Relaxed structures from a DFT study of these cases:
- RuO4 adsorbed on a full inhibitor layer of isopropanol (bound by iPrOH → C3H7O* + ½ H2; 5.0 per nm²) on bare TiN(100)
- the reaction RuO4 → RuO3* + O* at a full inhibitor layer of isopropanol (bound by iPrOH → C3H7O* + ½ H2; 5.0 per nm²) on bare TiN(100)
- the reaction RuO4 → RuO3* + O* at a full inhibitor layer of isopropanol (bound by iPrOH → C3H7O* + ½ H2; 5.0 per nm²), less one molecule per cell, on bare TiN(100)

They can include metastable forms and reference structures, such as a clean host or a free molecule. Learned potentials proposed many of the starting structures, and made any amorphous part.

A slab (C24H56N80O12RuTi80), relaxed in r2SCAN+rVV10 with the first 80 atoms held:
253
Lattice="13.3585 0 0 0 13.3585 0 0 0 25" pbc="T T F"
N 0 0 6
N 6.679 0 6
Ti 4.676 0.668 6
Ti 11.355 0.668 6
N 2.672 1.336 6
N 9.351 1.336 6
Ti 0.668 2.004 6
Ti 7.347 2.004 6
N 5.343 2.672 6
N 12.023 2.672 6
Ti 3.34 3.34 6
Ti 10.019 3.34 6
N 1.336 4.008 6
N 8.015 4.008 6
Ti 6.011 4.676 6
Ti 12.691 4.676 6
N 4.008 5.343 6
N 10.687 5.343 6
Ti 2.004 6.011 6
Ti 8.683 6.011 6
N 0 6.679 6
N 6.679 6.679 6
Ti 4.676 7.347 6
Ti 11.355 7.347 6
N 2.672 8.015 6
N 9.351 8.015 6
Ti 0.668 8.683 6
Ti 7.347 8.683 6
N 5.343 9.351 6
N 12.023 9.351 6
Ti 3.34 10.019 6
Ti 10.019 10.019 6
N 1.336 10.687 6
N 8.015 10.687 6
Ti 6.011 11.355 6
Ti 12.691 11.355 6
N 4.008 12.023 6
N 10.687 12.023 6
Ti 2.004 12.691 6
Ti 8.683 12.691 6
Ti 0 0 8.112
Ti 6.679 0 8.112
N 4.676 0.668 8.112
N 11.355 0.668 8.112
Ti 2.672 1.336 8.112
Ti 9.351 1.336 8.112
N 0.668 2.004 8.112
N 7.347 2.004 8.112
Ti 5.343 2.672 8.112
Ti 12.023 2.672 8.112
N 3.34 3.34 8.112
N 10.019 3.34 8.112
Ti 1.336 4.008 8.112
Ti 8.015 4.008 8.112
N 6.011 4.676 8.112
N 12.691 4.676 8.112
Ti 4.008 5.343 8.112
Ti 10.687 5.343 8.112
N 2.004 6.011 8.112
N 8.683 6.011 8.112
Ti 0 6.679 8.112
Ti 6.679 6.679 8.112
N 4.676 7.347 8.112
N 11.355 7.347 8.112
Ti 2.672 8.015 8.112
Ti 9.351 8.015 8.112
N 0.668 8.683 8.112
N 7.347 8.683 8.112
Ti 5.343 9.351 8.112
Ti 12.023 9.351 8.112
N 3.34 10.019 8.112
N 10.019 10.019 8.112
Ti 1.336 10.687 8.112
Ti 8.015 10.687 8.112
N 6.011 11.355 8.112
N 12.691 11.355 8.112
Ti 4.008 12.023 8.112
Ti 10.687 12.023 8.112
N 2.004 12.691 8.112
N 8.683 12.691 8.112
N 0.001 0.004 10.223
N 6.672 0 10.236
Ti 4.65 0.686 10.229
Ti 11.365 0.672 10.228
N 2.675 1.336 10.237
Ti 0.705 1.995 10.234
Ti 7.353 2.019 10.228
N 12.035 2.674 10.24
Ti 3.337 3.322 10.217
Ti 10.012 3.339 10.233
N 8.017 4.013 10.224
Ti 6.014 4.68 10.236
Ti 12.694 4.678 10.232
N 4.008 5.345 10.243
Ti 2.002 6.009 10.241
Ti 8.689 6.009 10.235
N 0.005 6.688 10.243
Ti 11.36 7.332 10.234
Ti 4.675 7.378 10.229
N 9.345 8.017 10.228
Ti 0.669 8.708 10.241
Ti 7.313 8.657 10.214
Ti 10.05 10.007 10.213
N 1.34 10.685 10.234
N 8.012 10.692 10.244
Ti 5.96 11.335 10.208
Ti 12.723 11.36 10.228
N 4.005 12.02 10.229
N 10.694 12.024 10.233
Ti 8.695 12.734 10.215
N 9.358 1.343 10.26
N 5.348 2.675 10.259
N 1.339 4.009 10.258
N 10.689 5.342 10.264
N 6.674 6.675 10.266
N 2.666 8.013 10.267
N 5.334 9.352 10.27
N 12.025 9.351 10.263
Ti 3.327 10.012 10.258
Ti 2.01 12.681 10.279
Ti 6.704 0.023 12.211
Ti 12.026 2.699 12.225
Ti 8.023 4.012 12.232
Ti 4.021 5.328 12.235
Ti 13.342 6.669 12.25
Ti 9.356 8.008 12.215
Ti 8.01 10.696 12.213
Ti 10.664 12.026 12.21
N 4.718 0.671 12.283
N 11.36 0.674 12.322
N 0.655 2.032 12.295
N 7.367 2.003 12.309
N 10.026 3.335 12.325
N 3.363 3.35 12.312
N 6.02 4.67 12.306
N 12.686 4.68 12.329
N 2.001 5.995 12.297
N 8.674 6.021 12.323
N 4.665 7.345 12.307
N 11.342 7.332 12.326
N 0.639 8.678 12.309
N 7.368 8.682 12.298
N 3.346 9.977 12.294
N 9.992 10.031 12.317
N 6.027 11.375 12.294
N 12.652 11.356 12.284
N 2.004 12.705 12.269
N 8.681 12.69 12.351
Ti 13.315 0.015 12.645
Ti 9.371 1.321 12.629
Ti 2.709 1.392 12.603
Ti 5.375 2.665 12.606
Ti 1.347 4.017 12.622
Ti 10.682 5.345 12.609
Ti 6.668 6.682 12.588
Ti 2.668 7.994 12.623
Ti 5.353 9.343 12.57
Ti 11.98 9.374 12.566
Ti 1.315 10.654 12.648
Ti 4.051 12 12.626
Ru 2.004 12.593 14.238
O 2.698 1.153 14.329
O 9.41 1.237 14.44
O 5.427 2.601 14.392
H 8.231 3.523 14.435
O 1.37 3.96 14.417
O 10.563 5.226 14.417
H 3.725 5.832 14.374
O 6.482 6.648 14.395
O 2.501 7.853 14.397
O 5.542 9.436 14.35
O 11.774 9.404 14.358
O 1.306 10.711 14.399
O 3.931 11.971 14.373
O 0.107 13.319 14.382
H 0.406 6.105 14.49
H 8.14 10.327 14.459
H 9.179 8.35 14.563
H 6.966 0.539 14.722
H 12.593 2.261 14.662
H 13.196 7.841 14.668
H 11 12.402 14.744
H 4.976 4.57 14.786
H 6.937 11.624 14.809
H 8.011 5.268 14.894
H 5.275 0.009 15.068
C 4.481 5.487 15.096
C 0.362 7.003 15.123
H 12.332 3.961 15.189
C 8.452 4.313 15.17
H 10.256 10.42 15.242
C 7.402 10.714 15.178
H 10.369 3.426 15.35
H 10.466 7.379 15.314
C 6.13 0.58 15.433
C 12.804 3.012 15.434
C 9.942 4.431 15.412
C 5.483 6.585 15.4
H 4.96 7.546 15.394
C 9.903 8.308 15.391
C 10.841 9.504 15.401
H 1.465 2.276 15.538
C 1.769 7.421 15.527
C 6.344 9.666 15.476
H 8.691 13.001 15.47
C 9.489 0.386 15.567
C 5.745 2.029 15.641
C 0.937 3.232 15.557
C 10.819 13.03 15.623
H 11.652 0.37 15.669
H 6.857 8.725 15.71
H 2.286 6.543 15.927
H 6.611 2.581 16.025
H 3.891 5.252 15.983
H 13.135 6.701 15.995
H 7.961 3.97 16.08
H 7.979 10.949 16.076
H 3.706 1.705 16.238
H 1.256 9.399 16.198
H 9.294 8.286 16.299
H 6.48 0.129 16.365
H 12.381 2.624 16.364
H 4.902 10.977 16.377
H 10.858 12.377 16.497
C 4.604 2.179 16.633
C 1.756 8.512 16.584
C 5.474 10.088 16.649
C 11.581 9.623 16.724
H 12.332 10.411 16.656
C 9.264 1.184 16.842
H 8.343 1.762 16.788
H 4.399 3.231 16.828
C 1.277 3.979 16.834
C 10.228 5.014 16.788
C 6.114 6.351 16.768
H 2.343 4.199 16.883
H 0.721 4.915 16.911
H 11.295 5.204 16.913
H 6.442 5.316 16.879
H 9.688 5.951 16.932
H 6.975 7.002 16.924
H 2.776 8.785 16.851
H 4.773 9.292 16.898
H 10.098 1.868 17.012
H 12.088 8.687 16.962
H 5.379 6.56 17.549
H 1.247 8.151 17.481
H 10.884 9.855 17.533
H 6.089 10.291 17.529
H 4.886 1.707 17.578
H 9.908 4.314 17.563
H 9.198 0.509 17.699
H 1.025 3.356 17.696

A slab (C24H56N80O12RuTi80), relaxed in r2SCAN+rVV10 with the first 80 atoms held:
253
Lattice="13.3585 0 0 0 13.3585 0 0 0 25" pbc="T T F"
N 0 0 6
N 6.679 0 6
Ti 4.676 0.668 6
Ti 11.355 0.668 6
N 2.672 1.336 6
N 9.351 1.336 6
Ti 0.668 2.004 6
Ti 7.347 2.004 6
N 5.343 2.672 6
N 12.023 2.672 6
Ti 3.34 3.34 6
Ti 10.019 3.34 6
N 1.336 4.008 6
N 8.015 4.008 6
Ti 6.011 4.676 6
Ti 12.691 4.676 6
N 4.008 5.343 6
N 10.687 5.343 6
Ti 2.004 6.011 6
Ti 8.683 6.011 6
N 0 6.679 6
N 6.679 6.679 6
Ti 4.676 7.347 6
Ti 11.355 7.347 6
N 2.672 8.015 6
N 9.351 8.015 6
Ti 0.668 8.683 6
Ti 7.347 8.683 6
N 5.343 9.351 6
N 12.023 9.351 6
Ti 3.34 10.019 6
Ti 10.019 10.019 6
N 1.336 10.687 6
N 8.015 10.687 6
Ti 6.011 11.355 6
Ti 12.691 11.355 6
N 4.008 12.023 6
N 10.687 12.023 6
Ti 2.004 12.691 6
Ti 8.683 12.691 6
Ti 0 0 8.112
Ti 6.679 0 8.112
N 4.676 0.668 8.112
N 11.355 0.668 8.112
Ti 2.672 1.336 8.112
Ti 9.351 1.336 8.112
N 0.668 2.004 8.112
N 7.347 2.004 8.112
Ti 5.343 2.672 8.112
Ti 12.023 2.672 8.112
N 3.34 3.34 8.112
N 10.019 3.34 8.112
Ti 1.336 4.008 8.112
Ti 8.015 4.008 8.112
N 6.011 4.676 8.112
N 12.691 4.676 8.112
Ti 4.008 5.343 8.112
Ti 10.687 5.343 8.112
N 2.004 6.011 8.112
N 8.683 6.011 8.112
Ti 0 6.679 8.112
Ti 6.679 6.679 8.112
N 4.676 7.347 8.112
N 11.355 7.347 8.112
Ti 2.672 8.015 8.112
Ti 9.351 8.015 8.112
N 0.668 8.683 8.112
N 7.347 8.683 8.112
Ti 5.343 9.351 8.112
Ti 12.023 9.351 8.112
N 3.34 10.019 8.112
N 10.019 10.019 8.112
Ti 1.336 10.687 8.112
Ti 8.015 10.687 8.112
N 6.011 11.355 8.112
N 12.691 11.355 8.112
Ti 4.008 12.023 8.112
Ti 10.687 12.023 8.112
N 2.004 12.691 8.112
N 8.683 12.691 8.112
N 6.671 0 10.236
Ti 4.654 0.693 10.226
Ti 11.336 0.68 10.215
N 2.675 1.336 10.238
Ti 0.71 2.021 10.22
Ti 7.355 2.017 10.228
N 12.034 2.673 10.239
Ti 3.34 3.323 10.215
Ti 10.016 3.344 10.234
N 8.016 4.013 10.227
Ti 6.012 4.68 10.236
Ti 12.69 4.679 10.234
N 4.009 5.346 10.243
Ti 2.002 6.005 10.242
Ti 8.686 6.009 10.237
N 0.004 6.686 10.243
Ti 11.357 7.336 10.234
Ti 4.677 7.377 10.23
N 9.343 8.017 10.23
Ti 0.672 8.703 10.232
Ti 7.313 8.659 10.217
Ti 10.041 10.011 10.216
N 1.339 10.683 10.235
N 8.009 10.691 10.245
Ti 5.96 11.337 10.209
Ti 12.71 11.336 10.212
N 4.009 12.019 10.228
N 10.692 12.024 10.229
Ti 2.036 12.672 10.25
Ti 8.694 12.727 10.219
N 0.011 0 10.278
N 9.353 1.346 10.263
N 5.35 2.676 10.258
N 1.34 4.013 10.258
N 10.687 5.344 10.264
N 6.674 6.676 10.266
N 2.666 8.01 10.266
N 12.022 9.347 10.264
N 5.335 9.351 10.27
Ti 3.327 10.005 10.253
Ti 6.697 0.021 12.213
Ti 12.028 2.687 12.228
Ti 8.018 4.014 12.234
Ti 4.02 5.329 12.236
Ti 9.353 8.004 12.219
Ti 8.007 10.696 12.218
Ti 10.671 12.036 12.214
Ti 13.342 0.003 12.329
N 4.708 0.677 12.277
N 11.38 0.67 12.328
N 0.655 2.019 12.295
N 7.366 2.002 12.309
N 10.026 3.336 12.323
N 3.363 3.354 12.308
N 6.019 4.67 12.308
N 12.685 4.68 12.328
N 2 5.994 12.298
N 8.672 6.02 12.326
Ti 13.342 6.673 12.251
N 4.663 7.346 12.308
N 11.339 7.33 12.328
N 0.638 8.679 12.305
N 7.364 8.683 12.304
N 3.336 9.981 12.293
N 9.988 10.033 12.315
N 6.018 11.381 12.298
N 12.657 11.369 12.287
N 2.038 12.669 12.273
N 8.677 12.688 12.351
Ti 9.37 1.325 12.599
Ti 2.687 1.393 12.585
Ti 5.363 2.661 12.607
Ti 1.347 4.018 12.623
Ti 10.683 5.338 12.614
Ti 6.665 6.688 12.595
Ti 2.67 8.002 12.617
Ti 5.346 9.353 12.569
Ti 11.972 9.374 12.558
Ti 1.285 10.638 12.624
Ti 4.018 12.011 12.603
O 2.637 1.227 14.317
O 3.684 12.101 14.305
O 9.428 1.226 14.413
O 5.42 2.581 14.393
H 8.217 3.524 14.434
O 1.364 3.979 14.418
O 10.564 5.207 14.419
H 3.717 5.832 14.38
O 6.473 6.652 14.4
O 2.492 7.881 14.391
O 11.768 9.407 14.352
O 5.508 9.463 14.352
O 1.251 10.815 14.352
Ru 1.724 12.782 14.374
H 0.427 6.105 14.513
H 8.118 10.244 14.479
H 12.693 2.185 14.635
H 13.185 7.836 14.639
H 9.185 8.328 14.559
H 11.074 12.353 14.624
H 6.98 0.514 14.694
H 4.965 4.57 14.803
H 6.991 11.618 14.783
H 8.015 5.26 14.932
H 5.279 13.334 15.015
C 4.471 5.49 15.107
C 0.361 7.018 15.122
H 12.314 3.861 15.154
C 8.454 4.297 15.183
H 10.239 10.415 15.223
C 7.4 10.693 15.181
H 10.366 3.391 15.323
H 10.473 7.376 15.329
C 6.133 0.539 15.395
C 12.838 2.943 15.416
C 9.948 4.399 15.408
C 5.476 6.586 15.408
H 4.954 7.548 15.407
C 9.904 8.302 15.393
C 10.833 9.507 15.395
H 8.786 12.925 15.388
C 9.566 0.33 15.495
H 11.735 0.377 15.488
C 1.755 7.476 15.529
C 6.284 9.711 15.493
C 10.922 13.013 15.489
C 5.739 1.983 15.63
H 1.531 2.33 15.588
C 0.951 3.255 15.569
O 0.61 13.233 15.589
H 6.749 8.761 15.786
H 6.603 2.53 16.028
H 3.879 5.26 15.993
H 2.285 6.621 15.963
H 13.128 6.736 15.995
H 7.972 3.934 16.092
H 1.198 9.467 16.131
H 7.978 10.922 16.08
H 3.714 1.584 16.236
H 6.475 0.071 16.322
H 12.418 2.526 16.334
H 9.287 8.285 16.295
H 4.831 11.09 16.275
H 11.039 12.385 16.374
C 1.713 8.602 16.546
C 4.592 2.102 16.619
C 5.393 10.218 16.614
H 12.32 10.434 16.644
C 11.568 9.647 16.718
C 9.35 1.071 16.806
H 8.414 1.629 16.785
H 4.341 3.148 16.792
C 1.223 4.043 16.838
C 10.26 4.956 16.789
C 6.115 6.348 16.772
H 2.725 8.906 16.809
H 2.274 4.32 16.904
H 0.617 4.949 16.891
H 11.332 5.129 16.901
H 6.434 5.31 16.883
H 6.985 6.99 16.918
H 4.68 9.446 16.899
H 10.17 1.77 16.986
H 9.736 5.898 16.956
H 12.074 8.714 16.974
H 1.205 8.263 17.453
H 10.868 9.892 17.521
H 5.987 10.478 17.493
H 9.315 0.366 17.639
H 4.89 1.66 17.573
H 9.943 4.248 17.558
H 5.39 6.567 17.56
H 0.987 3.418 17.703

A slab (C24H56N80O12RuTi80), relaxed in r2SCAN+rVV10 with the first 80 atoms held:
253
Lattice="13.3585 0 0 0 13.3585 0 0 0 25" pbc="T T F"
N 0 0 6
N 6.679 0 6
Ti 4.676 0.668 6
Ti 11.355 0.668 6
N 2.672 1.336 6
N 9.351 1.336 6
Ti 0.668 2.004 6
Ti 7.347 2.004 6
N 5.343 2.672 6
N 12.023 2.672 6
Ti 3.34 3.34 6
Ti 10.019 3.34 6
N 1.336 4.008 6
N 8.015 4.008 6
Ti 6.011 4.676 6
Ti 12.691 4.676 6
N 4.008 5.343 6
N 10.687 5.343 6
Ti 2.004 6.011 6
Ti 8.683 6.011 6
N 0 6.679 6
N 6.679 6.679 6
Ti 4.676 7.347 6
Ti 11.355 7.347 6
N 2.672 8.015 6
N 9.351 8.015 6
Ti 0.668 8.683 6
Ti 7.347 8.683 6
N 5.343 9.351 6
N 12.023 9.351 6
Ti 3.34 10.019 6
Ti 10.019 10.019 6
N 1.336 10.687 6
N 8.015 10.687 6
Ti 6.011 11.355 6
Ti 12.691 11.355 6
N 4.008 12.023 6
N 10.687 12.023 6
Ti 2.004 12.691 6
Ti 8.683 12.691 6
Ti 0 0 8.112
Ti 6.679 0 8.112
N 4.676 0.668 8.112
N 11.355 0.668 8.112
Ti 2.672 1.336 8.112
Ti 9.351 1.336 8.112
N 0.668 2.004 8.112
N 7.347 2.004 8.112
Ti 5.343 2.672 8.112
Ti 12.023 2.672 8.112
N 3.34 3.34 8.112
N 10.019 3.34 8.112
Ti 1.336 4.008 8.112
Ti 8.015 4.008 8.112
N 6.011 4.676 8.112
N 12.691 4.676 8.112
Ti 4.008 5.343 8.112
Ti 10.687 5.343 8.112
N 2.004 6.011 8.112
N 8.683 6.011 8.112
Ti 0 6.679 8.112
Ti 6.679 6.679 8.112
N 4.676 7.347 8.112
N 11.355 7.347 8.112
Ti 2.672 8.015 8.112
Ti 9.351 8.015 8.112
N 0.668 8.683 8.112
N 7.347 8.683 8.112
Ti 5.343 9.351 8.112
Ti 12.023 9.351 8.112
N 3.34 10.019 8.112
N 10.019 10.019 8.112
Ti 1.336 10.687 8.112
Ti 8.015 10.687 8.112
N 6.011 11.355 8.112
N 12.691 11.355 8.112
Ti 4.008 12.023 8.112
Ti 10.687 12.023 8.112
N 2.004 12.691 8.112
N 8.683 12.691 8.112
N 0.001 0.004 10.224
N 6.672 0 10.236
Ti 4.65 0.685 10.229
Ti 11.365 0.671 10.227
N 2.675 1.336 10.238
Ti 0.704 1.994 10.235
Ti 7.352 2.018 10.227
N 12.035 2.673 10.241
Ti 3.337 3.324 10.215
Ti 10.013 3.339 10.232
N 8.017 4.012 10.225
Ti 6.014 4.679 10.235
Ti 12.694 4.678 10.231
N 4.009 5.345 10.242
Ti 2.002 6.009 10.241
Ti 8.689 6.009 10.236
N 0.005 6.687 10.243
Ti 11.359 7.332 10.234
Ti 4.675 7.377 10.231
N 9.344 8.017 10.228
Ti 0.669 8.708 10.241
Ti 7.314 8.657 10.215
Ti 10.05 10.006 10.214
N 1.34 10.685 10.235
N 8.012 10.691 10.244
Ti 5.96 11.335 10.207
Ti 12.723 11.361 10.227
N 4.005 12.02 10.228
N 10.693 12.023 10.233
Ti 8.695 12.733 10.215
N 9.358 1.343 10.26
N 5.348 2.675 10.258
N 1.339 4.009 10.257
N 10.688 5.342 10.263
N 6.674 6.675 10.266
N 2.666 8.013 10.267
N 5.334 9.351 10.269
N 12.025 9.351 10.263
Ti 3.327 10.012 10.258
Ti 2.01 12.68 10.283
Ti 6.704 0.023 12.211
Ti 12.024 2.699 12.226
Ti 8.023 4.011 12.232
Ti 4.02 5.328 12.237
Ti 9.355 8.007 12.217
Ti 8.008 10.695 12.212
Ti 10.663 12.026 12.211
N 4.719 0.671 12.283
N 11.359 0.674 12.322
N 0.655 2.031 12.293
N 7.367 2.002 12.308
N 10.026 3.335 12.325
N 3.363 3.35 12.313
N 6.02 4.67 12.303
N 12.686 4.679 12.329
N 2.001 5.995 12.297
N 8.674 6.02 12.324
Ti 13.341 6.668 12.25
N 4.664 7.345 12.307
N 11.342 7.331 12.325
N 0.638 8.676 12.307
N 7.368 8.682 12.3
N 3.346 9.976 12.294
N 9.993 10.032 12.315
N 6.027 11.375 12.294
N 12.652 11.356 12.284
N 2.006 12.704 12.268
N 8.681 12.69 12.351
Ti 13.313 0.014 12.646
Ti 9.369 1.322 12.626
Ti 2.711 1.398 12.598
Ti 5.376 2.665 12.605
Ti 1.345 4.017 12.62
Ti 10.682 5.343 12.608
Ti 6.669 6.68 12.589
Ti 2.667 7.995 12.625
Ti 5.353 9.342 12.572
Ti 11.98 9.373 12.567
Ti 1.315 10.655 12.645
Ti 4.053 11.999 12.626
Ru 1.994 12.579 14.237
O 2.687 1.141 14.321
O 9.405 1.237 14.437
O 5.428 2.607 14.392
H 8.215 3.548 14.445
O 1.366 3.956 14.415
O 10.567 5.221 14.416
H 3.712 5.84 14.361
O 6.474 6.642 14.395
O 2.493 7.855 14.398
O 5.538 9.433 14.352
O 11.764 9.396 14.357
O 1.302 10.7 14.398
O 3.927 11.969 14.372
O 0.101 13.312 14.385
H 0.406 6.094 14.498
H 9.155 8.359 14.541
H 8.127 10.345 14.477
H 6.946 0.538 14.731
H 12.604 2.232 14.65
H 13.188 7.83 14.659
H 10.977 12.384 14.727
H 4.956 4.569 14.774
H 6.909 11.626 14.833
H 8.022 5.287 14.932
H 5.255 0.017 15.086
C 4.463 5.488 15.084
C 0.356 6.997 15.123
H 12.324 3.936 15.163
C 8.457 4.324 15.189
H 10.24 10.412 15.228
C 7.383 10.718 15.197
H 10.366 3.413 15.332
H 10.436 7.37 15.285
C 6.114 0.588 15.446
C 12.801 2.992 15.418
C 9.951 4.422 15.412
C 5.47 6.579 15.396
H 4.952 7.543 15.39
C 9.879 8.302 15.37
C 10.822 9.495 15.393
H 1.468 2.273 15.539
C 1.759 7.427 15.529
C 6.333 9.659 15.483
H 8.673 13 15.457
C 9.478 0.378 15.559
C 5.737 2.039 15.645
C 0.931 3.225 15.553
C 10.802 13.011 15.61
H 11.641 0.342 15.66
H 6.851 8.719 15.711
H 2.281 6.555 15.937
H 6.603 2.589 16.031
H 3.869 5.252 15.967
H 13.127 6.703 15.995
H 7.975 3.971 16.101
H 7.953 10.951 16.1
H 3.69 1.736 16.216
H 1.211 9.396 16.197
H 12.372 2.607 16.346
H 9.265 8.273 16.275
H 6.466 0.141 16.379
H 4.873 10.947 16.386
H 10.835 12.351 16.48
C 4.587 2.198 16.626
C 1.734 8.522 16.581
C 11.549 9.614 16.723
C 5.455 10.064 16.656
H 12.302 10.401 16.661
C 9.26 1.17 16.839
H 8.339 1.749 16.792
H 4.391 3.25 16.824
C 1.257 3.978 16.831
C 10.264 4.988 16.789
C 6.094 6.339 16.766
H 2.751 8.82 16.835
H 2.32 4.209 16.883
H 0.69 4.908 16.903
H 11.336 5.164 16.899
H 6.417 5.302 16.876
H 6.958 6.986 16.927
H 4.765 9.258 16.902
H 10.096 1.853 17.007
H 9.738 5.93 16.951
H 12.053 8.677 16.967
H 5.357 6.549 17.544
H 1.242 8.154 17.485
H 10.845 9.85 17.525
H 6.066 10.274 17.537
H 4.849 1.717 17.571
H 9.949 4.284 17.563
H 9.198 0.491 17.693
H 1.007 3.355 17.692
